Relaxed point defects in NaInTe2 (R-3m)

Each is one defect in a periodic cell, named by the atoms that it adds and removes. Nearby atoms may have rearranged, and its site needn't be the most stable one. Unless it was free, the lattice is the bulk crystal's, which may come from another functional.

One interstitial Na atom (In12Na13Te24, charge +1), relaxed in r2SCAN+rVV10:
49
Lattice="-8.5575 2.4703 -7.4991 -2.1394 -8.6462 -7.4991 -10.6969 1.2352 7.4991" pbc="T T T"
In -10.72 -3.747 -11.225
Te -6.484 -6.208 -9.588
Te -8.622 -2.523 -9.595
Te -10.761 -6.216 -9.526
Te -12.881 -2.507 -9.55
Na -4.324 -5.348 -7.589
Na -6.825 -1.074 -7.594
Na -21.379 -4.928 -7.493
Na -17.128 -4.926 -7.483
Na -12.833 -4.914 -7.471
Na -8.561 -4.948 -7.509
Na -14.977 -1.235 -7.465
Na -10.725 -1.239 -7.495
Te -8.503 -7.377 -5.433
Te -4.258 -7.424 -5.372
Te -19.264 -3.708 -5.423
Te -14.948 -3.703 -5.441
Te -10.642 -3.672 -5.438
Te -6.405 -3.691 -5.414
Te -12.799 0.027 -5.43
Te -8.561 0.036 -5.371
In -17.155 -2.498 -3.797
In -12.825 -2.484 -3.798
In -14.982 1.247 -3.793
In -14.945 -6.155 -3.728
In -6.423 -6.195 -3.73
In -10.629 -6.138 -3.744
In -8.573 -2.462 -3.734
In -10.742 1.212 -3.684
In -6.461 1.239 -3.72
In -4.277 -2.474 -3.589
Te -15.036 -1.277 -2.188
Te -12.832 -4.949 -2.081
Te -8.561 -4.945 -2.067
Te -10.742 -1.296 -2.062
Te -6.461 -1.259 -2.05
Te -17.116 2.468 -2.078
Te -12.91 2.453 -2.055
Te -2.139 -1.241 -2.039
Na -10.692 -3.726 0.009
Na -8.524 -0.009 0.029
Na -4.292 -0.018 -0.001
Na -12.383 0.25 -0.026
Na -14.907 -1.175 0.674
Te -12.752 -2.464 2.102
Te -8.544 -2.449 2.06
Te -14.931 1.321 2.111
Te -10.594 1.294 2.128
In -10.666 -1.221 3.773
